Relaxed surfaces of Ti4CrC5 (R-3m)

Miller indices refer to the conventional cell with roughly a = 3.0 Å, c = 37.0 Å. A slab's termination, or an adsorbate's site, needn't be the most stable one. Unless it was free, the lattice is the bulk crystal's, which may come from another functional.

A (1 0 -1 10) slab (30 C, 6 Cr and 24 Ti atoms), relaxed in r2SCAN:
60
Lattice="3.0511 0 0 0 15.0959 0 0 0 25.4755" pbc="T T F"
C 0 3.018 7.318
C 0 6.112 7.31
Ti 1.526 1.479 7.443
Ti 1.526 4.563 7.409
Ti 1.526 7.66 7.437
C 0 9.22 7.406
C 0 15.045 7.375
C 0 12.004 7.455
Ti 1.526 13.516 7.528
Cr 1.526 10.622 7.681
C 1.526 1.484 9.512
Ti 0 3.016 9.529
C 1.526 4.55 9.478
Ti 0 6.066 9.517
C 1.526 7.612 9.498
C 1.526 10.657 9.53
Ti 0 9.099 9.586
Cr 0 12.147 9.641
C 1.526 13.528 9.582
Ti 0 15.062 9.59
C 0 6.064 11.648
Ti 1.526 1.482 11.702
C 0 3.008 11.654
Ti 1.526 4.539 11.657
Ti 1.526 7.581 11.678
C 0 9.122 11.674
Ti 1.526 10.65 11.668
C 0 12.181 11.66
Cr 1.526 13.626 11.683
C 0 15.047 11.701
Cr 0 0.026 13.793
C 1.526 1.471 13.815
Ti 0 3.002 13.807
C 1.526 4.53 13.801
Ti 0 6.071 13.798
C 1.526 7.588 13.827
Ti 0 9.113 13.818
C 1.526 10.644 13.821
Ti 0 12.171 13.773
C 1.526 13.701 13.774
Cr 1.526 1.505 15.833
C 0 0.125 15.894
C 0 2.996 15.945
Ti 1.526 4.553 15.89
Ti 1.526 10.636 15.946
Ti 1.526 13.687 15.885
C 0 6.04 15.976
Ti 1.526 7.586 15.958
C 0 9.102 15.997
C 0 12.168 15.963
Cr 0 3.03 17.794
Ti 0 0.137 17.947
C 1.526 1.647 18.02
Ti 0 5.994 18.038
Ti 0 12.174 18.032
C 1.526 4.432 18.07
Ti 0 9.09 18.066
C 1.526 13.702 18.1
C 1.526 7.54 18.166
C 1.526 10.634 18.158
